Relaxed structures from a DFT study of interstitial B at the coincidence interface of Si-terminated CoSi2(111) with Si-terminated 3C-SiC(111)

They can include metastable forms and reference structures, such as a clean host or a free molecule. Learned potentials proposed many of the starting structures, and made any amorphous part.

A slab (BC52Co36Si124, net moment 2 μB), relaxed in r2SCAN with the first 53 atoms held:
213
Lattice="11.2757 0 0 -5.6379 9.765 0 0 0 33.52" pbc="T T F"
Si 0.004 0 13.895
Si 6.061 1.487 14.012
Si 0.769 2.977 14.017
Si 3.901 3.776 14.012
Si 6.963 4.503 14.012
Si -1.332 5.278 14.03
Si 1.738 5.97 14.03
Si -3.438 7.615 14.017
Si -0.395 8.283 14.03
Si 2.681 8.939 14.017
Si 2.999 0.852 14.07
Si 9.044 2.168 14.07
Si 4.882 6.745 14.07
C 9.593 0.386 14.632
C 1.181 1.268 14.632
C -0.994 3.494 14.591
C 2.13 4.197 14.561
C -3.062 5.826 14.561
C 3.115 7.154 14.591
C 6.151 8.112 14.632
C -2.11 8.883 14.591
C 0.944 9.508 14.561
C 4.352 2.074 14.696
C 7.309 2.729 14.696
C 5.264 4.963 14.696
C 0.004 6.51 14.671
Si 5.642 3.255 16.244
Si 0.004 0 16.348
Si -1.45 3.329 16.417
Si 2.08 3.745 16.365
Si -3.429 6.095 16.365
Si 3.485 6.842 16.417
Si -2.024 9.36 16.417
Si 1.361 9.69 16.365
Si 0.004 6.51 16.596
Co 0.56 2.131 16.913
Co 3.724 2.077 16.869
Co 7.621 2.183 16.869
Co 5.58 5.505 16.869
Co -4.067 8.218 16.913
Co 3.518 9.182 16.913
Co -1.726 5.23 17.536
Co 1.977 5.653 17.536
Co -0.24 8.648 17.536
Si 2.005 0.775 17.835
Si 9.608 1.346 17.835
Si 5.312 7.645 17.835
Si 5.624 1.184 17.851
Si 0.259 4.25 17.872
Si 3.857 4.306 17.851
Si 7.444 4.276 17.851
Si -2.081 7.419 17.872
Si 1.834 7.861 17.872
Si -3.095 5.997 5.15
Si 3.012 0.689 6.519
Si 6.069 1.508 6.496
Si 9.119 2.245 6.484
Si 0.869 3.021 6.494
Si 3.914 3.739 6.504
Si -1.342 5.303 6.54
Si 1.751 6.008 6.487
Si 4.845 6.761 6.511
Si -0.494 8.254 6.503
Si 2.595 9 6.493
Si -5.591 9.712 6.518
Si 6.976 4.559 6.555
B -3.461 7.501 6.849
C 9.556 0.476 7.075
C 1.291 1.26 7.087
C 4.325 1.97 7.094
C 7.391 2.776 7.088
C -0.885 3.533 7.075
C 2.182 4.259 7.095
C 5.223 4.995 7.1
C 0.006 6.514 7.077
C 3.072 7.254 7.075
C 6.221 7.96 7.088
C -2.271 8.657 7.087
C 0.846 9.508 7.085
C -3.064 5.919 7.234
Si 9.543 0.49 8.981
Si 1.298 1.259 8.993
Si 4.332 1.995 9
Si 7.379 2.753 9.002
Si -0.87 3.514 8.989
Si 2.175 4.263 9.001
Si 5.218 5.007 9.012
Si 0.005 6.513 8.993
Si 3.05 7.257 8.981
Si 6.1 8.005 8.994
Si -2.175 8.752 8.993
Si 0.86 9.508 8.991
Si -3.028 5.778 9.073
C 4.761 0.243 9.613
C 7.804 0.992 9.601
C -0.447 1.76 9.587
C 2.599 2.513 9.613
C 5.641 3.249 9.61
C 8.68 4.004 9.628
C 0.434 4.761 9.604
C 3.482 5.514 9.617
C 6.513 6.259 9.648
C -1.716 7.017 9.64
C 1.31 7.756 9.598
C 4.353 8.5 9.585
C -3.893 9.277 9.607
Si 4.755 0.253 11.52
Si 7.801 0.971 11.507
Si -0.455 1.755 11.483
Si 2.584 2.526 11.513
Si 5.642 3.252 11.505
Si 8.683 3.987 11.53
Si 0.426 4.761 11.505
Si 3.487 5.522 11.523
Si 6.533 6.268 11.531
Si -1.715 7.024 11.523
Si 1.311 7.75 11.501
Si 4.354 8.493 11.482
Si -3.887 9.286 11.491
C 0.003 0.002 12.04
C 3.02 0.795 12.146
C 6.059 1.498 12.119
C 9.084 2.213 12.143
C 0.829 3.007 12.11
C 3.913 3.771 12.121
C 6.952 4.492 12.127
C -1.301 5.265 12.134
C 1.735 6.001 12.127
C -3.442 7.548 12.119
C -0.415 8.266 12.134
C 2.626 8.977 12.107
C 4.817 6.759 12.15
Si 0.162 2.141 19.316
Si 3.758 2.138 19.304
Si 7.552 2.182 19.304
Si 5.616 5.446 19.305
Si -3.858 8.557 19.317
Si 3.707 8.83 19.317
Si 1.871 5.364 19.683
Si -1.926 5.466 19.683
Si 0.061 8.704 19.683
Co 1.944 0.962 20.085
Co 5.683 1.137 20.127
Co 9.477 1.2 20.085
Co 3.784 4.279 20.125
Co 7.456 4.351 20.128
Co 5.504 7.605 20.085
Co -0.041 4.297 20.15
Co 1.94 7.58 20.15
Co -1.892 7.655 20.152
Si 0.004 0.001 20.915
Si 7.594 0.063 20.937
Si 1.899 3.161 20.937
Si 7.43 6.544 20.937
Si 3.813 0.044 20.996
Si 5.64 3.256 20.97
Si 9.337 3.279 20.996
Si 3.772 6.445 20.994
Si 0.003 6.51 21.005
Si 1.895 1.058 22.445
Si 9.423 1.105 22.445
Si 5.617 7.601 22.445
Si 5.657 1.095 22.477
Si -0.001 4.33 22.485
Si 3.768 4.325 22.476
Si 7.509 4.344 22.478
Si -1.877 7.605 22.486
Si 1.897 7.593 22.485
Co 7.544 0.003 23.213
Co 1.879 3.235 23.212
Co -3.765 6.525 23.213
Co -5.63 9.764 23.216
Co 3.782 0.005 23.257
Co -1.885 3.266 23.256
Co 5.644 3.255 23.253
Co 0.006 6.509 23.252
Co 3.761 6.492 23.255
Si -0.002 2.169 24.03
Si 3.76 2.169 24.039
Si 7.527 2.166 24.04
Si 5.645 5.43 24.039
Si -3.748 8.687 24.032
Si 3.769 8.671 24.03
Si -1.88 5.439 24.054
Si 1.876 5.411 24.052
Si 0.022 8.678 24.054
Si 0.007 -0.001 25.532
Si 7.528 -0.001 25.53
Si 1.883 3.251 25.53
Si -3.754 6.513 25.531
Si 0.007 6.509 25.548
Si -1.873 3.26 25.554
Si 5.644 3.254 25.562
Si 3.76 6.506 25.552
Si -1.867 9.761 25.554
Co 0.008 2.167 26.315
Co 3.763 2.173 26.323
Co 7.521 2.166 26.324
Co -1.881 5.432 26.343
Co 1.883 5.413 26.342
Co 5.649 5.425 26.323
Co -3.755 8.679 26.317
Co 0.018 8.682 26.343
Co 3.767 8.682 26.315
Si 1.887 1.082 26.974
Si 5.642 1.084 26.99
Si 9.405 1.086 26.975
Si -0.002 4.337 26.996
Si 3.767 4.34 26.989
Si 7.524 4.337 26.99
Si -1.869 7.604 26.997
Si 1.893 7.587 26.996
Si 5.643 7.595 26.974

A slab (BC52Co36Si124, net moment 1 μB), relaxed in r2SCAN with the first 53 atoms held:
213
Lattice="11.2757 0 0 -5.6379 9.765 0 0 0 33.52" pbc="T T F"
Si 0.004 0 13.895
Si 6.061 1.487 14.012
Si 0.769 2.977 14.017
Si 3.901 3.776 14.012
Si 6.963 4.503 14.012
Si -1.332 5.278 14.03
Si 1.738 5.97 14.03
Si -3.438 7.615 14.017
Si -0.395 8.283 14.03
Si 2.681 8.939 14.017
Si 2.999 0.852 14.07
Si 9.044 2.168 14.07
Si 4.882 6.745 14.07
C 9.593 0.386 14.632
C 1.181 1.268 14.632
C -0.994 3.494 14.591
C 2.13 4.197 14.561
C -3.062 5.826 14.561
C 3.115 7.154 14.591
C 6.151 8.112 14.632
C -2.11 8.883 14.591
C 0.944 9.508 14.561
C 4.352 2.074 14.696
C 7.309 2.729 14.696
C 5.264 4.963 14.696
C 0.004 6.51 14.671
Si 5.642 3.255 16.244
Si 0.004 0 16.348
Si -1.45 3.329 16.417
Si 2.08 3.745 16.365
Si -3.429 6.095 16.365
Si 3.485 6.842 16.417
Si -2.024 9.36 16.417
Si 1.361 9.69 16.365
Si 0.004 6.51 16.596
Co 0.56 2.131 16.913
Co 3.724 2.077 16.869
Co 7.621 2.183 16.869
Co 5.58 5.505 16.869
Co -4.067 8.218 16.913
Co 3.518 9.182 16.913
Co -1.726 5.23 17.536
Co 1.977 5.653 17.536
Co -0.24 8.648 17.536
Si 2.005 0.775 17.835
Si 9.608 1.346 17.835
Si 5.312 7.645 17.835
Si 5.624 1.184 17.851
Si 0.259 4.25 17.872
Si 3.857 4.306 17.851
Si 7.444 4.276 17.851
Si -2.081 7.419 17.872
Si 1.834 7.861 17.872
Si 3.037 0.752 6.504
Si 6.074 1.502 6.512
Si 9.109 2.252 6.503
Si 0.878 3.01 6.504
Si 3.914 3.759 6.513
Si 6.946 4.509 6.514
Si -1.298 5.26 6.5
Si 1.74 6.007 6.501
Si 4.777 6.758 6.506
Si -3.462 7.508 6.505
Si -0.429 8.263 6.5
Si 2.599 9.009 6.505
Si -5.638 9.764 6.504
C 9.538 0.496 7.092
C 1.301 1.254 7.091
C 4.338 2.002 7.103
C 7.377 2.754 7.103
C -0.861 3.506 7.087
C 2.179 4.259 7.102
C 5.214 5.01 7.108
C -3.026 5.757 7.105
C 0.006 6.51 7.09
C 3.041 7.257 7.092
C 6.081 8.011 7.093
C -2.161 8.764 7.091
C 0.868 9.514 7.103
Si 9.538 0.494 8.994
Si 1.3 1.259 8.994
Si 4.335 2.005 9.007
Si 7.377 2.75 9.007
Si -0.864 3.506 8.991
Si 2.174 4.264 9.006
Si 5.214 5.011 9.01
Si -3.023 5.756 9.007
Si 0.005 6.51 8.994
Si 3.04 7.258 8.995
Si 6.084 8.012 8.996
Si -2.161 8.765 8.994
Si 0.865 9.51 9.007
C 4.766 0.251 9.623
C 7.804 0.992 9.617
C -0.443 1.754 9.595
C 2.599 2.514 9.616
C 5.641 3.255 9.615
C 8.682 3.998 9.622
C 0.434 4.76 9.608
C 3.479 5.516 9.624
C 6.522 6.261 9.618
C -1.725 7.013 9.61
C 1.305 7.757 9.61
C 4.345 8.502 9.597
C -3.891 9.274 9.596
Si 4.756 0.255 11.525
Si 7.802 0.972 11.515
Si -0.453 1.753 11.487
Si 2.584 2.526 11.515
Si 5.642 3.255 11.508
Si 8.683 3.988 11.525
Si 0.425 4.761 11.507
Si 3.487 5.522 11.526
Si 6.54 6.268 11.516
Si -1.722 7.02 11.508
Si 1.308 7.75 11.508
Si 4.352 8.493 11.488
Si -3.887 9.284 11.487
C 0.004 0 12.04
C 3.019 0.794 12.146
C 6.059 1.499 12.123
C 9.085 2.214 12.145
C 0.829 3.007 12.113
C 3.913 3.772 12.123
C 6.954 4.494 12.123
C -1.302 5.266 12.13
C 1.734 6.001 12.13
C 4.822 6.758 12.146
C -3.442 7.547 12.114
C -0.421 8.263 12.131
C 2.625 8.976 12.113
Si 0.155 2.139 19.318
Si 3.747 2.138 19.3
Si 7.541 2.184 19.307
Si 5.609 5.45 19.296
Si -3.861 8.563 19.313
Si 3.695 8.829 19.319
Si 1.841 5.365 19.683
Si -1.952 5.469 19.686
Si 0.02 8.725 19.69
Co 1.936 0.966 20.096
Co 5.668 1.15 20.141
Co 9.467 1.199 20.09
Co 3.761 4.283 20.103
Co 7.432 4.35 20.136
Co 1.896 7.588 20.128
Co 5.506 7.615 20.068
Co -0.063 4.295 20.152
Co -1.915 7.656 20.175
Si 11.271 0.004 20.937
Si 3.755 6.464 20.921
Si 3.798 0.049 21.036
Si 7.573 0.067 20.951
Si 1.884 3.164 20.953
Si 5.614 3.264 20.994
Si 9.313 3.28 21.001
Si -0.024 6.514 21.018
Si 7.413 6.546 20.956
Si 9.407 1.112 22.448
Si 3.747 4.322 22.438
Si 5.606 7.62 22.408
Si 1.876 1.063 22.466
Si 5.636 1.109 22.502
Si -0.024 4.333 22.489
Si 7.485 4.352 22.483
Si -1.902 7.618 22.518
Si 1.863 7.614 22.452
Co 3.74 6.505 23.134
Co 7.526 0.006 23.237
Co 11.264 -0.001 23.247
Co 1.867 3.249 23.238
Co 7.478 6.537 23.243
Co 3.763 0.016 23.304
Co 5.613 3.273 23.284
Co 9.367 3.273 23.26
Co -0.006 6.519 23.273
Si -0.022 2.177 24.04
Si 7.504 2.177 24.049
Si 1.847 5.413 24.037
Si 5.632 5.433 24.045
Si 3.751 8.698 24.029
Si 3.741 2.183 24.1
Si -1.904 5.447 24.059
Si -3.77 8.695 24.091
Si 0.005 8.686 24.099
Si 3.734 6.517 25.243
Si 3.747 0.011 25.597
Si 1.867 3.287 25.561
Si 5.611 3.297 25.591
Si 9.378 3.27 25.558
Si 0.009 6.514 25.574
Si 7.469 6.519 25.564
Si 1.887 9.759 25.559
Si 5.604 9.755 25.564
Co -0.013 2.176 26.319
Co 7.495 2.178 26.327
Co -1.903 5.447 26.34
Co 3.739 2.188 26.411
Co 1.983 5.496 26.403
Co 5.499 5.51 26.406
Co 3.744 8.553 26.39
Co -3.777 8.691 26.403
Co -0.003 8.693 26.414
Si 1.854 1.099 27.009
Si 5.63 1.101 27.016
Si 9.381 1.063 26.966
Si 0.005 4.364 26.977
Si 7.473 4.37 26.979
Si -1.888 7.602 27.021
Si 3.743 4.29 27.13
Si 1.815 7.63 27.123
Si 5.676 7.641 27.122
B 3.739 6.524 27.215

A slab (C52Co36Si124, net moment 1 μB), relaxed in r2SCAN with the first 53 atoms held:
212
Lattice="11.2757 0 0 -5.6379 9.765 0 0 0 33.52" pbc="T T F"
Si 0.004 0 13.895
Si 6.061 1.487 14.012
Si 0.769 2.977 14.017
Si 3.901 3.776 14.012
Si 6.963 4.503 14.012
Si -1.332 5.278 14.03
Si 1.738 5.97 14.03
Si -3.438 7.615 14.017
Si -0.395 8.283 14.03
Si 2.681 8.939 14.017
Si 2.999 0.852 14.07
Si 9.044 2.168 14.07
Si 4.882 6.745 14.07
C 9.593 0.386 14.632
C 1.181 1.268 14.632
C -0.994 3.494 14.591
C 2.13 4.197 14.561
C -3.062 5.826 14.561
C 3.115 7.154 14.591
C 6.151 8.112 14.632
C -2.11 8.883 14.591
C 0.944 9.508 14.561
C 4.352 2.074 14.696
C 7.309 2.729 14.696
C 5.264 4.963 14.696
C 0.004 6.51 14.671
Si 5.642 3.255 16.244
Si 0.004 0 16.348
Si -1.45 3.329 16.417
Si 2.08 3.745 16.365
Si -3.429 6.095 16.365
Si 3.485 6.842 16.417
Si -2.024 9.36 16.417
Si 1.361 9.69 16.365
Si 0.004 6.51 16.596
Co 0.56 2.131 16.913
Co 3.724 2.077 16.869
Co 7.621 2.183 16.869
Co 5.58 5.505 16.869
Co -4.067 8.218 16.913
Co 3.518 9.182 16.913
Co -1.726 5.23 17.536
Co 1.977 5.653 17.536
Co -0.24 8.648 17.536
Si 2.005 0.775 17.835
Si 9.608 1.346 17.835
Si 5.312 7.645 17.835
Si 5.624 1.184 17.851
Si 0.259 4.25 17.872
Si 3.857 4.306 17.851
Si 7.444 4.276 17.851
Si -2.081 7.419 17.872
Si 1.834 7.861 17.872
Si 3.037 0.752 6.504
Si 6.074 1.502 6.511
Si 9.109 2.252 6.502
Si 0.878 3.01 6.504
Si 3.914 3.759 6.513
Si 6.946 4.509 6.514
Si -1.298 5.26 6.499
Si 1.74 6.007 6.501
Si 4.776 6.758 6.505
Si -3.462 7.508 6.505
Si -0.429 8.264 6.5
Si 2.599 9.009 6.505
Si 5.637 9.764 6.504
C 9.538 0.496 7.092
C 1.3 1.254 7.091
C 4.338 2.002 7.103
C 7.377 2.755 7.103
C -0.861 3.506 7.087
C 2.179 4.26 7.102
C 5.213 5.01 7.108
C -3.026 5.757 7.104
C 0.006 6.51 7.09
C 3.041 7.258 7.092
C 6.081 8.011 7.093
C -2.161 8.764 7.091
C 0.868 9.514 7.103
Si 9.538 0.494 8.995
Si 1.3 1.259 8.994
Si 4.335 2.005 9.007
Si 7.377 2.75 9.007
Si -0.864 3.506 8.991
Si 2.173 4.265 9.006
Si 5.214 5.011 9.01
Si -3.023 5.756 9.007
Si 0.005 6.51 8.994
Si 3.04 7.258 8.994
Si 6.084 8.012 8.995
Si -2.161 8.765 8.993
Si 0.865 9.511 9.006
C 4.766 0.251 9.623
C 7.803 0.992 9.617
C -0.443 1.754 9.596
C 2.599 2.514 9.616
C 5.641 3.255 9.615
C 8.682 3.998 9.622
C 0.434 4.76 9.608
C 3.479 5.516 9.624
C 6.522 6.261 9.618
C -1.725 7.013 9.61
C 1.305 7.757 9.61
C 4.345 8.502 9.597
C -3.891 9.274 9.596
Si 4.756 0.255 11.525
Si 7.801 0.972 11.515
Si -0.453 1.754 11.487
Si 2.584 2.526 11.515
Si 5.642 3.255 11.507
Si 8.683 3.988 11.525
Si 0.425 4.761 11.507
Si 3.487 5.523 11.525
Si 6.54 6.268 11.515
Si -1.722 7.02 11.508
Si 1.308 7.75 11.507
Si 4.352 8.493 11.488
Si -3.887 9.284 11.487
C 0.004 0 12.04
C 3.018 0.794 12.146
C 6.059 1.5 12.123
C 9.085 2.214 12.146
C 0.829 3.007 12.113
C 3.913 3.772 12.123
C 6.954 4.494 12.123
C -1.302 5.266 12.13
C 1.734 6.001 12.13
C 4.822 6.758 12.146
C -3.442 7.547 12.114
C -0.421 8.264 12.131
C 2.625 8.977 12.113
Si 0.163 2.143 19.316
Si 3.758 2.139 19.304
Si 7.553 2.184 19.304
Si 5.617 5.448 19.304
Si -3.857 8.559 19.316
Si 3.708 8.832 19.317
Si 1.872 5.367 19.683
Si -1.924 5.469 19.683
Si 0.063 8.708 19.683
Co 1.945 0.963 20.085
Co 5.684 1.141 20.128
Co 9.478 1.202 20.085
Co -0.04 4.299 20.15
Co 3.785 4.282 20.125
Co 7.458 4.353 20.127
Co 5.505 7.607 20.085
Co 1.941 7.583 20.151
Co -1.89 7.659 20.151
Si 0.004 0.003 20.915
Si 7.595 0.066 20.938
Si 1.9 3.163 20.937
Si 7.431 6.546 20.937
Si 3.815 0.047 20.997
Si 5.642 3.26 20.97
Si 9.338 3.281 20.996
Si 3.773 6.448 20.995
Si 0.004 6.513 21.005
Si 1.896 1.061 22.445
Si 9.424 1.108 22.445
Si 5.619 7.604 22.445
Si 5.658 1.098 22.478
Si 0.001 4.333 22.485
Si 3.77 4.328 22.476
Si 7.511 4.348 22.478
Si -1.876 7.609 22.486
Si 1.898 7.597 22.486
Co 0.009 0.002 23.217
Co 7.545 0.006 23.213
Co 1.881 3.239 23.212
Co -3.763 6.529 23.213
Co 3.784 0.008 23.257
Co -1.883 3.269 23.256
Co 5.646 3.258 23.253
Co 0.007 6.513 23.252
Co 3.763 6.496 23.255
Si 0 2.172 24.03
Si 3.761 2.172 24.039
Si 7.529 2.169 24.04
Si 5.647 5.434 24.039
Si -3.746 8.691 24.032
Si 3.771 8.675 24.03
Si -1.879 5.442 24.054
Si 1.877 5.414 24.052
Si 0.024 8.681 24.054
Si 0.008 0.003 25.533
Si 7.529 0.003 25.531
Si 1.885 3.254 25.53
Si -3.752 6.517 25.531
Si 0.008 6.512 25.548
Si 3.772 0 25.554
Si -1.872 3.264 25.554
Si 5.646 3.258 25.562
Si 3.761 6.51 25.552
Co 0.01 2.171 26.315
Co 3.764 2.177 26.322
Co 7.523 2.169 26.324
Co -1.88 5.436 26.343
Co 1.885 5.416 26.342
Co 5.651 5.429 26.323
Co -3.753 8.683 26.317
Co 0.02 8.686 26.343
Co 3.768 8.686 26.316
Si 1.889 1.086 26.974
Si 5.644 1.088 26.99
Si 9.407 1.09 26.975
Si 0 4.341 26.996
Si 3.769 4.345 26.989
Si 7.526 4.341 26.99
Si -1.867 7.607 26.997
Si 1.895 7.591 26.996
Si 5.644 7.599 26.974

A slab (C52Co36Si124, net moment 12.7 μB), relaxed in r2SCAN with the first 53 atoms held:
212
Lattice="11.2757 0 0 -5.6379 9.765 0 0 0 33.52" pbc="T T F"
Si 0.004 0 13.895
Si 6.061 1.487 14.012
Si 0.769 2.977 14.017
Si 3.901 3.776 14.012
Si 6.963 4.503 14.012
Si -1.332 5.278 14.03
Si 1.738 5.97 14.03
Si -3.438 7.614 14.017
Si -0.395 8.283 14.03
Si 2.681 8.939 14.017
Si 2.999 0.852 14.07
Si 9.044 2.168 14.07
Si 4.882 6.745 14.07
C 9.593 0.386 14.632
C 1.181 1.268 14.632
C -0.994 3.494 14.591
C 2.13 4.197 14.561
C -3.062 5.826 14.561
C 3.115 7.154 14.591
C 6.151 8.112 14.632
C -2.11 8.883 14.591
C 0.944 9.508 14.561
C 4.352 2.074 14.696
C 7.309 2.729 14.696
C 5.264 4.963 14.696
C 0.004 6.51 14.671
Si 5.642 3.255 16.244
Si 0.004 0 16.348
Si -1.45 3.329 16.417
Si 2.08 3.745 16.365
Si -3.429 6.095 16.365
Si 3.486 6.842 16.417
Si -2.024 9.36 16.417
Si 1.361 9.69 16.365
Si 0.004 6.51 16.596
Co 0.561 2.131 16.913
Co 3.724 2.077 16.869
Co 7.621 2.183 16.869
Co 5.58 5.505 16.869
Co -4.067 8.218 16.913
Co 3.518 9.182 16.913
Co -1.726 5.23 17.536
Co 1.977 5.652 17.536
Co -0.24 8.648 17.536
Si 2.005 0.775 17.835
Si 9.608 1.346 17.835
Si 5.312 7.645 17.835
Si 5.624 1.184 17.851
Si 0.259 4.25 17.872
Si 3.857 4.306 17.851
Si 7.444 4.276 17.851
Si -2.081 7.419 17.872
Si 1.834 7.861 17.872
Si 0.004 0 6.501
Si 3.04 0.754 6.5
Si 6.074 1.503 6.508
Si 9.109 2.253 6.5
Si 0.873 3.009 6.5
Si 3.909 3.757 6.508
Si 6.944 4.505 6.508
Si -1.298 5.259 6.495
Si 1.739 6.008 6.495
Si 4.776 6.759 6.5
Si -3.462 7.508 6.5
Si -0.428 8.263 6.495
Si 2.601 9.013 6.5
C 9.542 0.498 7.092
C 1.304 1.256 7.092
C 4.339 2.004 7.105
C 7.377 2.752 7.105
C -0.865 3.507 7.09
C 2.174 4.26 7.101
C 5.21 5.009 7.105
C -3.029 5.756 7.101
C 0.004 6.51 7.09
C 3.039 7.259 7.09
C 6.079 8.011 7.092
C -2.162 8.764 7.09
C 0.868 9.514 7.101
Si 9.54 0.494 8.995
Si 1.302 1.26 8.995
Si 4.336 2.006 9.008
Si 7.377 2.749 9.008
Si -0.865 3.507 8.993
Si 2.172 4.265 9.005
Si 5.213 5.011 9.008
Si -3.024 5.755 9.005
Si 0.004 6.51 8.994
Si 3.039 7.259 8.993
Si 6.084 8.011 8.995
Si -2.162 8.764 8.993
Si 0.865 9.51 9.005
C 4.766 0.251 9.622
C 7.804 0.991 9.616
C -0.442 1.755 9.595
C 2.599 2.515 9.616
C 5.642 3.255 9.615
C 8.682 3.999 9.622
C 0.433 4.761 9.608
C 3.478 5.516 9.622
C 6.522 6.26 9.616
C -1.726 7.013 9.608
C 1.304 7.757 9.608
C 4.345 8.502 9.595
C -3.891 9.274 9.595
Si 4.756 0.255 11.525
Si 7.802 0.972 11.515
Si -0.453 1.754 11.487
Si 2.584 2.526 11.515
Si 5.642 3.255 11.508
Si 8.683 3.988 11.525
Si 0.426 4.761 11.507
Si 3.487 5.522 11.525
Si 6.539 6.268 11.515
Si -1.722 7.02 11.507
Si 1.308 7.75 11.507
Si 4.352 8.493 11.487
Si -3.887 9.284 11.487
C 0.004 0 12.039
C 3.019 0.794 12.144
C 6.059 1.5 12.123
C 9.085 2.214 12.144
C 0.829 3.007 12.112
C 3.913 3.772 12.123
C 6.954 4.494 12.123
C -1.302 5.266 12.13
C 1.734 6.001 12.13
C 4.822 6.758 12.144
C -3.442 7.547 12.112
C -0.42 8.263 12.13
C 2.625 8.976 12.112
Si 0.162 2.142 19.316
Si 3.758 2.139 19.304
Si 7.553 2.184 19.304
Si 5.617 5.446 19.305
Si -3.858 8.558 19.317
Si 3.708 8.832 19.316
Si 1.871 5.367 19.683
Si -1.924 5.469 19.684
Si 0.063 8.709 19.683
Co 1.945 0.963 20.085
Co 5.684 1.141 20.128
Co 9.478 1.201 20.085
Co -0.041 4.299 20.15
Co 3.784 4.281 20.125
Co 7.457 4.353 20.127
Co 5.504 7.606 20.085
Co 1.941 7.583 20.152
Co -1.89 7.659 20.15
Si 0.004 0.002 20.915
Si 7.595 0.065 20.938
Si 1.899 3.162 20.936
Si 7.431 6.546 20.937
Si 3.815 0.047 20.997
Si 5.641 3.26 20.97
Si 9.338 3.28 20.996
Si 3.772 6.447 20.995
Si 0.004 6.513 21.005
Si 1.896 1.06 22.445
Si 9.424 1.107 22.445
Si 5.618 7.603 22.445
Si 5.658 1.098 22.478
Si 0 4.332 22.485
Si 3.769 4.327 22.476
Si 7.511 4.347 22.478
Si -1.876 7.608 22.486
Si 1.898 7.596 22.486
Co 0.008 0.001 23.216
Co 7.545 0.006 23.213
Co 1.88 3.238 23.212
Co -3.764 6.528 23.213
Co 3.783 0.007 23.257
Co -1.884 3.268 23.256
Co 5.646 3.257 23.253
Co 0.007 6.512 23.252
Co 3.762 6.494 23.255
Si -0.001 2.171 24.03
Si 3.761 2.171 24.04
Si 7.528 2.168 24.04
Si 5.647 5.433 24.039
Si -3.747 8.69 24.032
Si 3.77 8.674 24.03
Si -1.879 5.441 24.053
Si 1.877 5.414 24.052
Si 0.023 8.68 24.054
Si 0.008 0.001 25.533
Si 7.529 0.002 25.531
Si 1.884 3.253 25.53
Si -3.753 6.515 25.531
Si 0.008 6.511 25.548
Si -1.872 3.262 25.554
Si 5.645 3.256 25.563
Si 3.76 6.509 25.553
Si -1.866 9.764 25.554
Co 0.009 2.169 26.315
Co 3.764 2.175 26.323
Co 7.522 2.168 26.324
Co -1.88 5.435 26.343
Co 1.884 5.415 26.342
Co 5.65 5.427 26.323
Co -3.754 8.681 26.316
Co 0.019 8.684 26.343
Co 3.768 8.685 26.316
Si 1.888 1.084 26.974
Si 5.643 1.087 26.991
Si 9.406 1.089 26.975
Si -0.001 4.339 26.996
Si 3.768 4.343 26.989
Si 7.526 4.34 26.99
Si -1.868 7.606 26.997
Si 1.894 7.589 26.997
Si 5.644 7.598 26.975
